Relaxed structures: P63/mmc Ti(0001) on C2/m In2Ge2O7(010)

9 cells of Ti(0001) on 2 of In2Ge2O7(010), with [1-100] along [001]; the film is strained by +0.0% and −3.5% in the plane and +0.9% along its normal. The learned potential PET-MAD placed the film on the substrate, for up to three pairs of terminations. DFT then relaxed up to 6 Å on each side of the interface, with the rest of the substrate held and the rest of the film rigid, and the same atoms of each slab alone.

The interface (Ge20In20O70Ti45), relaxed in r2SCAN+rVV10:
155
Lattice="4.9385 0 0 2.0825 13.077 0 0 0 46.08" pbc="T T F"
O 0.713 1.854 7.04
O 2.793 4.686 7.036
O 4.223 8.393 7.04
O 6.304 11.224 7.036
In 4.224 3.272 7.251
In 2.796 9.811 7.251
O 2.47 0.001 8.12
O 1.042 6.54 8.12
Ge 1.623 1.478 8.505
Ge 1.888 5.064 8.504
Ge 5.133 8.017 8.505
Ge 5.399 11.602 8.504
O 2.998 2.545 8.8
O 5.451 3.999 8.802
O 1.57 9.083 8.8
O 4.023 10.538 8.802
O 0.666 1.473 9.987
O 2.844 5.066 9.986
O 4.176 8.011 9.987
O 6.354 11.605 9.986
In 4.224 3.271 10.402
In 2.796 9.809 10.402
In 4.938 0.001 11.345
In 3.51 6.539 11.345
O 3.551 1.701 11.629
O 4.896 4.838 11.631
O 2.123 8.24 11.629
O 3.468 11.377 11.631
O 1.216 0.591 13.065
Ge 2.546 1.733 13.065
O 1.755 3.269 13.065
Ge 0.964 4.805 13.065
O 2.294 5.948 13.065
O 4.726 7.129 13.065
Ge 6.057 8.272 13.065
O 5.266 9.808 13.065
Ge 4.475 11.344 13.065
O 5.805 12.486 13.065
O 3.518 1.696 14.528
O 4.931 4.842 14.528
O 2.09 8.235 14.528
O 3.503 11.38 14.528
In 0 0 14.769
In 3.51 6.538 14.769
In 4.224 3.269 15.764
In 2.796 9.808 15.764
O 0.707 1.573 16.005
O 2.804 4.966 16.005
O 4.217 8.111 16.005
O 6.314 11.504 16.005
O 2.469 0 17.469
Ge 1.678 1.536 17.469
O 3.009 2.679 17.469
O 5.441 3.86 17.469
Ge 1.832 5.003 17.469
O 1.041 6.538 17.469
Ge 5.189 8.074 17.469
O 1.58 9.217 17.469
O 4.013 10.398 17.469
Ge 5.343 11.541 17.469
O 0.707 1.573 18.933
O 2.804 4.966 18.933
O 4.217 8.111 18.933
O 6.314 11.504 18.933
In 4.224 3.269 19.173
In 2.796 9.808 19.173
In 0 0 20.168
In 3.51 6.538 20.168
O 3.518 1.696 20.409
O 4.931 4.842 20.409
O 2.09 8.235 20.409
O 3.503 11.38 20.409
O 1.216 0.591 21.873
Ge 2.546 1.733 21.873
O 1.755 3.269 21.873
Ge 0.964 4.805 21.873
O 2.294 5.948 21.873
O 4.726 7.129 21.873
Ge 6.057 8.272 21.873
O 5.266 9.808 21.873
Ge 4.475 11.344 21.873
O 5.805 12.486 21.873
O 3.544 1.682 23.326
O 4.944 4.829 23.312
O 2.078 8.244 23.333
O 3.462 11.41 23.348
In 4.936 0.038 23.621
In 3.517 6.503 23.551
In 4.303 3.257 24.512
In 2.819 9.824 24.538
O 2.782 4.845 24.628
O 4.189 8.154 24.747
O 0.767 1.554 24.934
O 6.287 11.8 25.192
O 5.701 6.239 25.729
Ge 5.288 7.886 26.067
O 1.667 9.03 26.126
O 3.27 2.554 26.251
O 0.792 3.694 26.318
Ge 2.075 5.141 26.255
O 3.954 10.493 26.26
Ge 1.633 1.946 26.436
Ge 5.103 11.783 26.474
O 2.138 0.199 26.912
O 4.521 7.89 27.639
In 4.075 3.994 27.736
In 2.782 9.477 27.875
O 5.561 11.727 28.278
O 1.368 1.979 28.367
Ti 2.41 0.307 28.995
O 1.349 4.819 28.983
Ti 4.741 7.808 29.539
Ti 2.109 11.922 29.726
Ti 4.859 1.756 29.774
Ti 2.289 3.271 29.839
Ti 2.358 6.182 29.87
Ti 4.601 10.611 29.871
Ti 4.818 4.795 30.246
Ti 2.262 9.06 30.415
Ti 0.896 0.414 31.958
Ti 5.413 12.168 31.976
Ti 3.228 1.863 32.051
Ti 0.705 3.21 32.198
Ti 2.956 4.743 32.223
Ti 5.671 6.454 32.154
Ti 5.287 9.261 32.234
Ti 3.171 7.509 32.272
Ti 2.934 10.742 32.266
Ti 2.482 0.361 34.513
Ti 4.908 1.814 34.513
Ti 2.396 3.267 34.513
Ti 4.822 4.72 34.513
Ti 2.31 6.173 34.513
Ti 4.736 7.626 34.513
Ti 2.224 9.079 34.513
Ti 4.65 10.532 34.513
Ti 2.138 11.985 34.513
Ti 0.784 0.433 36.886
Ti 3.21 1.886 36.886
Ti 0.698 3.339 36.886
Ti 3.124 4.792 36.886
Ti 5.55 6.245 36.886
Ti 3.038 7.698 36.886
Ti 5.464 9.151 36.886
Ti 2.952 10.604 36.886
Ti 5.378 12.057 36.886
Ti 2.464 0.375 39.083
Ti 4.89 1.828 39.083
Ti 2.378 3.281 39.083
Ti 4.804 4.734 39.083
Ti 2.292 6.187 39.083
Ti 4.718 7.64 39.083
Ti 2.206 9.093 39.083
Ti 4.632 10.546 39.083
Ti 2.12 11.999 39.083

The strained slab of P63/mmc Ti(0001) alone (Ti45), relaxed in r2SCAN+rVV10:
45
Lattice="4.9385 0 0 2.0825 13.077 0 0 0 22.4" pbc="T T F"
Ti 2.479 0.388 6.633
Ti 4.903 1.841 6.632
Ti 2.394 3.293 6.635
Ti 4.817 4.747 6.632
Ti 2.306 6.199 6.634
Ti 4.734 7.653 6.636
Ti 2.219 9.107 6.631
Ti 4.648 10.558 6.635
Ti 2.134 12.013 6.633
Ti 0.793 0.444 8.812
Ti 3.219 1.896 8.814
Ti 0.706 3.35 8.811
Ti 3.133 4.803 8.813
Ti 5.558 6.254 8.813
Ti 3.045 7.709 8.811
Ti 5.473 9.162 8.814
Ti 2.96 10.615 8.811
Ti 5.386 12.068 8.813
Ti 2.497 0.356 11.203
Ti 4.924 1.809 11.203
Ti 2.412 3.262 11.203
Ti 4.838 4.715 11.203
Ti 2.326 6.168 11.203
Ti 4.752 7.621 11.203
Ti 2.24 9.074 11.203
Ti 4.666 10.527 11.203
Ti 2.154 11.98 11.203
Ti 0.799 0.427 13.576
Ti 3.225 1.88 13.576
Ti 0.713 3.333 13.576
Ti 3.139 4.786 13.576
Ti 5.566 6.239 13.576
Ti 3.054 7.692 13.576
Ti 5.48 9.145 13.576
Ti 2.968 10.598 13.576
Ti 5.394 12.051 13.576
Ti 2.48 0.37 15.773
Ti 4.906 1.823 15.773
Ti 2.394 3.276 15.773
Ti 4.82 4.729 15.773
Ti 2.308 6.182 15.773
Ti 4.734 7.635 15.773
Ti 2.222 9.088 15.773
Ti 4.648 10.541 15.773
Ti 2.136 11.994 15.773
